Relaxed structures: Fd-3m YPt2(110) on Fm-3m TiC(100)

2 cells of YPt2(110) on 9 of TiC(100), with [1-12] along [011]; the film is strained by +4.1% and −1.8% in the plane and −0.3% along its normal. The learned potential PET-MAD placed the film on the substrate, for up to three pairs of terminations. DFT then relaxed up to 6 Å on each side of the interface, with the rest of the substrate held and the rest of the film rigid, and the same atoms of each slab alone.

The interface (54 C, 40 Pt, 54 Ti and 20 Y atoms), relaxed in r2SCAN+rVV10:
168
Lattice="-9.1767 0 0 -3.0589 -9.1767 0 0 0 38.4" pbc="T T F"
C -9.178 -6.118 6.915
C -6.119 -6.118 6.915
C -3.06 -6.118 6.915
C -9.178 -3.059 6.915
C -6.119 -3.059 6.915
C -3.06 -3.059 6.915
C -6.119 0 6.915
C -3.06 0 6.915
C -0.001 0 6.915
Ti -10.708 -7.647 7.015
Ti -7.649 -7.647 7.015
Ti -4.59 -7.647 7.015
Ti -7.649 -4.588 7.015
Ti -4.59 -4.588 7.015
Ti -1.531 -4.588 7.015
Ti -7.649 -1.529 7.015
Ti -4.59 -1.529 7.015
Ti -1.531 -1.529 7.015
Ti -9.178 -9.175 9.104
Ti -6.119 -9.175 9.104
Ti -3.06 -9.175 9.104
C -10.708 -7.648 9.088
C -7.649 -7.648 9.088
C -4.59 -7.648 9.088
Ti -9.178 -6.116 9.104
Ti -6.119 -6.116 9.104
Ti -3.06 -6.116 9.104
C -7.649 -4.589 9.088
C -4.59 -4.589 9.088
C -1.531 -4.589 9.088
Ti -9.178 -3.057 9.104
Ti -6.119 -3.057 9.104
Ti -3.06 -3.057 9.104
C -7.649 -1.53 9.088
C -4.59 -1.53 9.088
C -1.531 -1.53 9.088
Ti -10.707 -7.645 11.249
Ti -7.648 -7.645 11.249
Ti -4.589 -7.645 11.249
C -9.177 -6.119 11.241
C -6.118 -6.119 11.241
C -3.059 -6.119 11.241
Ti -7.648 -4.586 11.249
Ti -4.589 -4.586 11.249
Ti -1.53 -4.586 11.249
C -9.177 -3.06 11.241
C -6.118 -3.06 11.241
C -3.059 -3.06 11.241
Ti -7.648 -1.527 11.249
Ti -4.589 -1.527 11.249
Ti -1.53 -1.527 11.249
C -6.118 -0.001 11.241
C -3.059 -0.001 11.241
C 0 -0.001 11.241
C -10.708 -7.649 13.415
C -7.647 -7.644 13.415
C -4.589 -7.646 13.413
Ti -9.175 -6.111 13.397
Ti -6.12 -6.11 13.399
Ti -3.061 -6.114 13.395
C -7.646 -4.586 13.416
C -4.592 -4.588 13.414
C -1.529 -4.586 13.421
Ti -9.174 -3.055 13.408
Ti -6.122 -3.062 13.408
Ti -3.06 -3.058 13.406
C -7.65 -1.53 13.416
C -4.59 -1.531 13.421
C -1.527 -1.528 13.414
Ti -9.176 -0.006 13.399
Ti -6.121 -0.005 13.397
Ti -3.058 -0.002 13.395
Ti -10.701 -7.648 15.519
Ti -7.654 -7.646 15.519
Ti -4.589 -7.647 15.52
Ti -1.533 -4.585 15.536
Ti -4.587 -1.532 15.536
C -12.231 -9.169 15.594
C -9.171 -9.165 15.573
C -9.184 -6.129 15.573
C -6.124 -6.125 15.594
C -3.054 -6.117 15.562
Ti -7.656 -4.597 15.568
Ti -4.582 -4.585 15.557
C -9.182 -3.061 15.596
C -6.113 -3.057 15.596
C -3.06 -3.059 15.585
Ti -7.64 -1.52 15.568
Ti -1.538 -1.532 15.557
C -3.066 0 15.562
Ti -9.144 -9.164 17.646
Ti -6.123 -9.162 17.608
Ti -9.211 -6.13 17.646
Ti -3.055 -6.132 17.609
Ti -3.078 -9.151 17.652
C -4.589 -7.647 17.732
Ti -6.101 -6.143 17.652
C -7.643 -4.581 17.713
C -4.593 -4.594 17.717
Ti -9.186 -3.058 17.658
Ti -6.11 -3.06 17.658
Ti -3.059 -3.059 17.681
C -7.654 -1.536 17.713
C -1.527 -1.523 17.716
C -1.531 -4.577 17.824
C -4.588 -1.54 17.825
C -7.626 -7.681 17.87
C -10.729 -7.613 17.871
Pt -8.134 -4.96 19.664
Pt -4.108 -4.89 19.711
Pt -7.16 -1.162 19.664
Pt -2.009 -1.228 19.71
Y -7.448 -7.856 20.384
Y -10.911 -7.442 20.387
Y -1.502 -3.911 20.678
Y -4.616 -2.209 20.674
Pt -4.592 -7.656 21.059
Pt -6.116 -5.378 21.319
Pt -9.177 -0.749 21.319
Pt -7.646 -3.063 21.497
Pt -8.588 -5.594 22.186
Pt -3.661 -5.347 22.245
Pt -2.454 -0.79 22.247
Pt -6.705 -0.535 22.187
Y -3.004 -8.174 23.582
Y -6.17 -7.136 23.581
Pt -10.69 -5.343 23.715
Y -6.044 -3.678 23.705
Pt -3.054 -3.069 23.655
Y -9.244 -2.454 23.706
Pt -4.603 -0.801 23.715
Pt -9.171 -7.656 23.792
Pt -8.413 -5.362 24.959
Pt -3.821 -5.359 24.959
Pt -6.88 -0.77 24.959
Pt -2.296 -0.774 24.959
Y -7.638 -8.273 26.302
Pt -4.588 -7.654 26.302
Y -10.711 -7.035 26.301
Pt -6.117 -5.36 26.298
Y -1.52 -3.684 26.302
Pt -7.647 -3.066 26.302
Y -4.593 -2.447 26.301
Pt -9.176 -0.771 26.298
Pt -8.4 -5.35 27.67
Pt -3.832 -5.366 27.665
Pt -6.891 -0.778 27.665
Pt -2.283 -0.762 27.67
Y -3.056 -8.306 28.822
Y -6.104 -7.012 28.819
Y -6.115 -3.718 28.822
Y -9.163 -2.424 28.819
Pt -9.166 -7.657 28.928
Pt -10.707 -5.37 28.922
Pt -3.048 -3.068 28.928
Pt -4.589 -0.782 28.922
Pt -8.637 -5.542 30.612
Pt -3.602 -5.176 30.61
Pt -2.519 -0.953 30.612
Pt -6.661 -0.588 30.61
Pt -4.587 -7.654 31.159
Pt -6.118 -5.364 31.21
Pt -7.646 -3.066 31.159
Pt -9.177 -0.775 31.21
Y -7.52 -8.176 31.497
Y -10.832 -7.13 31.503
Y -1.402 -3.587 31.497
Y -4.715 -2.541 31.503

The strained slab of Fd-3m YPt2(110) alone (40 Pt and 20 Y atoms), relaxed in r2SCAN+rVV10:
60
Lattice="-9.1767 0 0 -3.0589 -9.1767 0 0 0 25.6" pbc="T T F"
Pt -8.768 -5.49 6.933
Pt -3.541 -5.023 6.935
Pt -2.65 -0.903 6.933
Pt -6.6 -0.434 6.936
Y -7.572 -8.108 7.95
Y -10.845 -7.04 7.971
Y -1.455 -3.519 7.952
Y -4.729 -2.452 7.967
Pt -6.114 -5.295 8.131
Pt -9.172 -0.705 8.133
Pt -4.636 -7.638 8.307
Pt -7.696 -3.05 8.306
Pt -8.361 -5.427 9.476
Pt -3.868 -5.322 9.482
Pt -2.243 -0.838 9.476
Pt -6.925 -0.736 9.482
Y -3.085 -8.252 10.8
Pt -9.298 -7.612 10.83
Y -6.151 -7.011 10.802
Pt -10.704 -5.217 10.754
Y -6.143 -3.663 10.799
Pt -3.179 -3.023 10.83
Y -9.209 -2.423 10.802
Pt -4.586 -0.628 10.755
Pt -8.416 -5.364 12.12
Pt -3.824 -5.36 12.12
Pt -6.882 -0.772 12.12
Pt -2.298 -0.776 12.12
Y -7.641 -8.275 13.463
Pt -4.591 -7.656 13.464
Y -10.714 -7.037 13.463
Pt -6.12 -5.362 13.46
Y -1.523 -3.686 13.463
Pt -7.65 -3.068 13.464
Y -4.596 -2.449 13.463
Pt -9.179 -0.773 13.46
Pt -8.403 -5.352 14.831
Pt -3.834 -5.368 14.826
Pt -6.893 -0.78 14.826
Pt -2.285 -0.764 14.831
Y -3.059 -8.308 15.983
Y -6.107 -7.014 15.98
Y -6.118 -3.72 15.983
Y -9.166 -2.425 15.98
Pt -9.169 -7.659 16.089
Pt -10.71 -5.372 16.084
Pt -3.051 -3.07 16.089
Pt -4.592 -0.783 16.084
Pt -8.639 -5.543 17.773
Pt -3.605 -5.178 17.771
Pt -2.522 -0.955 17.773
Pt -6.663 -0.59 17.771
Pt -4.59 -7.656 18.32
Pt -7.649 -3.068 18.32
Pt -6.121 -5.366 18.371
Pt -9.18 -0.777 18.371
Y -7.522 -8.178 18.659
Y -10.835 -7.131 18.664
Y -1.405 -3.589 18.659
Y -4.717 -2.543 18.664

The interface (54 C, 40 Pt, 54 Ti and 20 Y atoms), relaxed in r2SCAN+rVV10:
168
Lattice="-9.1767 0 0 -3.0589 -9.1767 0 0 0 38.4" pbc="T T F"
C -9.178 -6.118 6.51
C -6.119 -6.118 6.51
C -3.06 -6.118 6.51
C -9.178 -3.059 6.51
C -6.119 -3.059 6.51
C -3.06 -3.059 6.51
C -6.119 0 6.51
C -3.06 0 6.51
C -0.001 0 6.51
Ti -10.708 -7.647 6.61
Ti -7.649 -7.647 6.61
Ti -4.59 -7.647 6.61
Ti -7.649 -4.588 6.61
Ti -4.59 -4.588 6.61
Ti -1.531 -4.588 6.61
Ti -7.649 -1.529 6.61
Ti -4.59 -1.529 6.61
Ti -1.531 -1.529 6.61
Ti -9.178 -9.175 8.699
Ti -6.119 -9.175 8.699
Ti -3.06 -9.175 8.699
C -10.708 -7.648 8.683
C -7.649 -7.648 8.683
C -4.59 -7.648 8.683
Ti -9.178 -6.116 8.699
Ti -6.119 -6.116 8.699
Ti -3.06 -6.116 8.699
C -7.649 -4.589 8.683
C -4.59 -4.589 8.683
C -1.531 -4.589 8.683
Ti -9.178 -3.057 8.699
Ti -6.119 -3.057 8.699
Ti -3.06 -3.057 8.699
C -7.649 -1.53 8.683
C -4.59 -1.53 8.683
C -1.531 -1.53 8.683
Ti -10.707 -7.645 10.844
Ti -7.648 -7.645 10.844
Ti -4.589 -7.645 10.844
C -9.177 -6.119 10.836
C -6.118 -6.119 10.836
C -3.059 -6.119 10.836
Ti -7.648 -4.586 10.844
Ti -4.589 -4.586 10.844
Ti -1.53 -4.586 10.844
C -9.177 -3.06 10.836
C -6.118 -3.06 10.836
C -3.059 -3.06 10.836
Ti -7.648 -1.527 10.844
Ti -4.589 -1.527 10.844
Ti -1.53 -1.527 10.844
C -6.118 -0.001 10.836
C -3.059 -0.001 10.836
C 0 -0.001 10.836
Ti -6.12 -9.172 12.996
Ti -3.058 -9.175 12.994
C -10.704 -7.647 13.016
C -7.645 -7.646 13.016
C -4.59 -7.648 13.013
Ti -9.173 -6.117 12.999
Ti -6.122 -6.116 12.999
Ti -3.058 -6.115 12.99
C -10.704 -4.588 12.99
C -7.648 -4.589 13.006
C -4.59 -4.59 13.015
Ti -9.175 -3.064 12.999
Ti -6.12 -3.057 12.995
Ti -3.058 -3.056 12.993
C -7.645 -1.528 13.014
C -4.589 -1.524 12.999
C -1.531 -1.525 13.009
Ti -6.113 0 12.995
Ti -10.71 -7.656 15.13
Ti -4.585 -7.646 15.135
Ti -10.704 -4.59 15.13
Ti -4.594 -4.59 15.122
Ti -7.657 -1.53 15.13
Ti -4.589 -1.527 15.138
Ti -1.518 -1.52 15.126
C -12.228 -9.175 15.199
C -9.183 -9.174 15.179
C -6.103 -9.163 15.185
Ti -7.634 -7.644 15.16
C -9.172 -6.127 15.169
C -6.113 -6.115 15.191
C -3.066 -6.129 15.167
Ti -7.649 -4.583 15.158
C -6.122 -3.061 15.17
C -3.061 -3.056 15.153
C -9.17 -3.044 15.169
Ti -9.172 -6.124 17.228
Ti -3.064 -6.112 17.22
C -1.536 -4.575 17.188
Ti -6.12 -3.07 17.233
Ti -3.042 -3.041 17.2
C -4.584 -1.546 17.224
Ti -6.132 0.001 17.226
Ti -6.073 -9.173 17.264
Ti -6.114 -6.086 17.274
C -7.662 -4.572 17.308
Ti -9.196 -3.039 17.265
C -1.534 -1.528 17.337
Ti -9.169 -0.022 17.296
C -7.644 -7.636 17.379
C -4.566 -7.64 17.434
C -4.595 -4.593 17.435
C -7.661 -1.533 17.443
C -10.68 -7.668 17.453
Pt -1.656 -4.81 19.163
Pt -4.66 -1.426 19.205
Pt -7.791 -4.637 19.36
Pt -7.391 -7.615 19.457
Y -4.514 -7.335 19.851
Y -4.446 -4.053 19.945
Y -7.359 -1.893 19.943
Y -10.22 -7.606 19.969
Pt -2.517 -0.632 20.479
Pt -10.076 -2.744 20.584
Pt -9.223 -0.224 21.251
Pt -6.487 -5.552 21.433
Pt -4.978 -0.265 21.501
Pt -10.714 -5.294 21.608
Pt -4.067 -5.301 22.699
Pt -5.605 -2.96 22.737
Y -8.575 -3.51 22.789
Y -2.651 -2.424 22.804
Y -5.575 -8.189 22.86
Y -8.604 -6.909 22.864
Pt -7.164 -0.687 22.893
Pt -11.607 -7.474 22.989
Pt -4.835 -0.675 24.125
Pt -0.319 -0.676 24.087
Pt -6.306 -5.24 24.152
Pt -1.85 -5.114 24.187
Y -10.193 -8.121 25.5
Pt -7.143 -7.503 25.5
Y -4.089 -6.884 25.5
Pt -8.672 -5.208 25.497
Y -4.075 -3.533 25.5
Pt -1.025 -2.915 25.5
Y -7.148 -2.296 25.5
Pt -2.554 -0.62 25.497
Pt -1.83 -5.207 26.78
Pt -4.889 -0.619 26.78
Pt -6.415 -5.225 26.907
Pt -0.297 -0.637 26.907
Y -5.565 -8.143 28.1
Pt -11.552 -7.561 28.13
Y -8.65 -6.889 28.096
Pt -4.108 -5.425 28.14
Y -8.623 -3.554 28.1
Pt -5.434 -2.973 28.13
Y -2.532 -2.301 28.096
Pt -7.167 -0.837 28.14
Pt -1.8 -5.167 29.404
Pt -4.859 -0.579 29.404
Pt -6.113 -4.973 29.858
Pt -9.172 -0.384 29.858
Pt -7.078 -7.426 30.47
Pt -0.961 -2.838 30.47
Pt -8.623 -5.189 30.569
Pt -2.505 -0.601 30.569
Y -4.123 -6.975 30.858
Y -7.182 -2.387 30.858
Y -9.978 -8.031 30.974
Y -3.86 -3.443 30.974
Pt -2.044 -5.578 31.95
Pt -5.103 -0.99 31.95

The strained slab of Fd-3m YPt2(110) alone (40 Pt and 20 Y atoms), relaxed in r2SCAN+rVV10:
60
Lattice="-9.1767 0 0 -3.0589 -9.1767 0 0 0 26.88" pbc="T T F"
Pt -2.058 -5.575 6.972
Pt -5.117 -0.986 6.972
Y -10.014 -8.033 8.045
Y -3.897 -3.445 8.043
Y -4.112 -6.956 8.116
Y -7.17 -2.368 8.116
Pt -8.609 -5.186 8.361
Pt -2.492 -0.599 8.36
Pt -7.07 -7.426 8.468
Pt -0.953 -2.838 8.468
Pt -6.116 -4.974 9.113
Pt -9.177 -0.386 9.115
Pt -1.775 -5.188 9.51
Pt -4.834 -0.598 9.51
Pt -11.55 -7.545 10.829
Pt -4.087 -5.392 10.803
Pt -5.432 -2.956 10.829
Pt -7.146 -0.803 10.803
Y -5.554 -8.146 10.857
Y -8.616 -6.89 10.858
Y -8.613 -3.556 10.857
Y -2.499 -2.303 10.857
Pt -6.397 -5.221 12.067
Pt -1.79 -5.175 12.12
Pt -4.849 -0.587 12.12
Pt -0.279 -0.633 12.067
Y -10.183 -8.109 13.473
Pt -7.133 -7.49 13.474
Y -4.079 -6.871 13.473
Pt -8.662 -5.196 13.47
Y -4.065 -3.52 13.473
Pt -1.015 -2.902 13.474
Y -7.138 -2.283 13.473
Pt -2.544 -0.607 13.47
Pt -1.82 -5.194 14.753
Pt -4.878 -0.606 14.753
Pt -6.405 -5.212 14.88
Pt -0.287 -0.624 14.88
Y -5.554 -8.13 16.073
Pt -11.542 -7.548 16.104
Y -8.64 -6.876 16.069
Pt -4.098 -5.412 16.113
Y -8.613 -3.541 16.073
Pt -5.424 -2.96 16.104
Y -2.522 -2.288 16.069
Pt -7.157 -0.824 16.113
Pt -1.79 -5.154 17.378
Pt -4.848 -0.566 17.378
Pt -6.103 -4.96 17.831
Pt -9.162 -0.371 17.831
Pt -7.068 -7.413 18.444
Pt -0.951 -2.825 18.444
Pt -8.613 -5.176 18.542
Pt -2.495 -0.588 18.542
Y -4.113 -6.962 18.831
Y -7.172 -2.374 18.831
Y -9.968 -8.018 18.947
Y -3.85 -3.43 18.947
Pt -2.034 -5.565 19.923
Pt -5.093 -0.977 19.923

The interface (54 C, 40 Pt, 54 Ti and 20 Y atoms), relaxed in r2SCAN+rVV10:
168
Lattice="-9.1767 0 0 -3.0589 -9.1767 0 0 0 38.4" pbc="T T F"
C -9.178 -6.118 6.765
C -6.119 -6.118 6.765
C -3.06 -6.118 6.765
C -9.178 -3.059 6.765
C -6.119 -3.059 6.765
C -3.06 -3.059 6.765
C -6.119 0 6.765
C -3.06 0 6.765
C -0.001 0 6.765
Ti -10.708 -7.647 6.866
Ti -7.649 -7.647 6.866
Ti -4.59 -7.647 6.866
Ti -7.649 -4.588 6.866
Ti -4.59 -4.588 6.866
Ti -1.531 -4.588 6.866
Ti -7.649 -1.529 6.866
Ti -4.59 -1.529 6.866
Ti -1.531 -1.529 6.866
C -10.708 -7.648 8.938
C -7.649 -7.648 8.938
C -4.59 -7.648 8.938
C -7.649 -4.589 8.938
C -4.59 -4.589 8.938
C -1.531 -4.589 8.938
C -7.649 -1.53 8.938
C -4.59 -1.53 8.938
C -1.531 -1.53 8.938
Ti -9.178 -9.175 8.955
Ti -6.119 -9.175 8.955
Ti -3.06 -9.175 8.955
Ti -9.178 -6.116 8.955
Ti -6.119 -6.116 8.955
Ti -3.06 -6.116 8.955
Ti -9.178 -3.057 8.955
Ti -6.119 -3.057 8.955
Ti -3.06 -3.057 8.955
Ti -10.707 -7.645 11.099
Ti -7.648 -7.645 11.099
Ti -4.589 -7.645 11.099
C -9.177 -6.119 11.092
C -6.118 -6.119 11.092
C -3.059 -6.119 11.092
Ti -7.648 -4.586 11.099
Ti -4.589 -4.586 11.099
Ti -1.53 -4.586 11.099
C -9.177 -3.06 11.092
C -6.118 -3.06 11.092
C -3.059 -3.06 11.092
Ti -7.648 -1.527 11.099
Ti -4.589 -1.527 11.099
Ti -1.53 -1.527 11.099
C -6.118 -0.001 11.092
C -3.059 -0.001 11.092
C 0 -0.001 11.092
Ti -9.176 -9.168 13.243
Ti -6.118 -9.163 13.244
Ti -3.063 -9.168 13.243
Ti -9.179 -3.065 13.237
Ti -6.114 -3.063 13.236
Ti -3.059 -3.066 13.242
C -10.704 -7.644 13.277
C -7.651 -7.642 13.273
C -4.587 -7.643 13.273
Ti -9.178 -6.121 13.256
Ti -6.12 -6.114 13.255
Ti -3.058 -6.123 13.255
C -10.704 -4.591 13.273
C -7.649 -4.589 13.275
C -4.59 -4.59 13.27
C -7.647 -1.527 13.272
C -4.588 -1.528 13.261
C -1.53 -1.526 13.26
Ti -7.649 -1.527 15.345
C -6.12 -9.162 15.397
Ti -10.705 -7.65 15.417
Ti -7.649 -7.63 15.413
Ti -4.589 -7.621 15.402
Ti -10.709 -4.604 15.395
Ti -7.653 -4.589 15.395
Ti -4.579 -4.607 15.393
C -9.18 -3.051 15.42
C -6.119 -3.052 15.424
C -3.057 -3.067 15.397
Ti -4.572 -1.524 15.362
Ti -1.544 -1.525 15.361
C -9.174 -0.006 15.439
C -6.115 -0.01 15.436
C -9.178 -6.115 15.466
C -6.123 -6.108 15.471
C -3.053 -6.119 15.475
Ti -6.12 -9.143 17.445
Ti -3.045 -3.068 17.447
Ti -9.214 -3.041 17.442
Ti -6.094 -3.045 17.425
Ti -6.082 -0.05 17.476
Ti -0.033 -0.031 17.47
C -7.654 -7.653 17.638
Ti -9.177 -6.121 17.57
Ti -6.15 -6.074 17.577
Ti -3.024 -6.133 17.595
C -4.547 -1.556 17.619
C -1.571 -1.509 17.592
C -10.7 -7.69 17.676
C -4.587 -7.654 17.661
C -4.589 -4.572 17.662
C -1.52 -4.558 17.666
C -7.653 -4.526 17.684
C -7.646 -1.53 17.836
Pt -3.09 -1.443 19.575
Pt -7.662 -8.12 19.774
Pt -1.492 -3.712 19.899
Y -10.576 -8.594 19.999
Y -4.69 -7.709 20.048
Y -4.519 -4.253 20.033
Y -7.761 -3.026 19.995
Pt -9.158 -5.876 20.238
Pt -2.481 -6.015 20.996
Pt -6.705 -5.873 21.028
Pt -5.223 -1.299 21.092
Pt -0.913 -1.267 21.073
Pt -7.656 -1.286 22.368
Pt -6.129 -3.573 22.525
Y -6.178 -8.859 22.584
Pt -3.078 -8.212 22.579
Y -9.14 -7.535 22.624
Pt -4.586 -5.885 22.623
Y -9.214 -4.198 22.631
Y -3.037 -2.935 22.559
Pt -6.924 -5.866 23.795
Pt -2.251 -5.886 23.783
Pt -5.43 -1.285 23.828
Pt -0.709 -1.345 23.822
Y -10.702 -8.802 25.163
Pt -7.652 -8.184 25.163
Y -4.598 -7.565 25.162
Pt -9.181 -5.889 25.159
Y -4.584 -4.214 25.163
Pt -1.534 -3.595 25.163
Y -7.657 -2.976 25.162
Pt -3.063 -1.301 25.159
Pt -6.889 -5.892 26.51
Pt -2.297 -5.888 26.51
Pt -5.356 -1.3 26.51
Pt -0.771 -1.303 26.51
Y -6.103 -8.789 27.835
Pt -3.076 -8.18 27.787
Y -9.198 -7.578 27.832
Y -9.162 -4.2 27.835
Pt -6.135 -3.591 27.787
Y -3.081 -2.99 27.832
Pt -4.591 -5.875 27.87
Pt -7.65 -1.286 27.87
Pt -2.252 -5.943 29.132
Pt -6.931 -5.845 29.128
Pt -5.311 -1.354 29.132
Pt -0.813 -1.257 29.128
Pt -7.657 -8.185 30.305
Pt -1.539 -3.597 30.305
Pt -9.179 -5.888 30.498
Pt -3.061 -1.299 30.498
Y -10.588 -8.694 30.762
Y -4.72 -7.671 30.769
Y -4.471 -4.106 30.762
Y -7.779 -3.083 30.769
Pt -2.608 -6.132 31.69
Pt -6.584 -5.641 31.687
Pt -5.666 -1.544 31.69
Pt -0.466 -1.053 31.687

The strained slab of Fd-3m YPt2(110) alone (40 Pt and 20 Y atoms), relaxed in r2SCAN+rVV10:
60
Lattice="-9.1767 0 0 -3.0589 -9.1767 0 0 0 25.6" pbc="T T F"
Y -10.593 -8.698 6.968
Y -4.723 -7.638 6.975
Y -4.475 -4.11 6.968
Y -7.781 -3.05 6.975
Pt -9.176 -5.874 7.179
Pt -3.058 -1.286 7.178
Pt -7.656 -8.176 7.272
Pt -1.538 -3.588 7.273
Pt -2.49 -6.071 7.873
Pt -6.689 -5.705 7.889
Pt -5.549 -1.482 7.873
Pt -0.571 -1.117 7.889
Pt -3.165 -8.139 9.541
Pt -4.572 -5.746 9.507
Pt -6.223 -3.55 9.541
Pt -7.631 -1.158 9.507
Y -6.154 -8.826 9.605
Y -9.175 -7.509 9.596
Y -9.213 -4.238 9.605
Y -3.058 -2.92 9.596
Pt -6.875 -5.92 10.763
Pt -2.281 -5.868 10.774
Pt -5.34 -1.28 10.774
Pt -0.757 -1.331 10.763
Y -10.691 -8.794 12.142
Pt -7.641 -8.176 12.143
Y -4.587 -7.557 12.142
Pt -9.17 -5.881 12.139
Y -4.573 -4.206 12.142
Pt -1.523 -3.587 12.143
Y -7.646 -2.968 12.142
Pt -3.052 -1.293 12.139
Pt -6.878 -5.883 13.489
Pt -2.285 -5.88 13.489
Pt -5.344 -1.291 13.489
Pt -0.76 -1.295 13.489
Y -6.092 -8.781 14.814
Pt -3.064 -8.171 14.767
Y -9.187 -7.57 14.812
Pt -4.58 -5.866 14.85
Y -9.151 -4.192 14.814
Pt -6.123 -3.583 14.767
Y -3.069 -2.981 14.812
Pt -7.639 -1.278 14.85
Pt -2.241 -5.934 16.112
Pt -6.919 -5.837 16.108
Pt -5.3 -1.346 16.112
Pt -0.801 -1.248 16.108
Pt -7.645 -8.177 17.284
Pt -1.527 -3.589 17.284
Pt -9.168 -5.88 17.478
Pt -3.05 -1.291 17.478
Y -10.577 -8.686 17.742
Y -4.708 -7.663 17.749
Y -4.459 -4.098 17.742
Y -7.767 -3.075 17.749
Pt -2.596 -6.124 18.669
Pt -6.572 -5.633 18.666
Pt -5.655 -1.536 18.669
Pt -0.455 -1.045 18.666
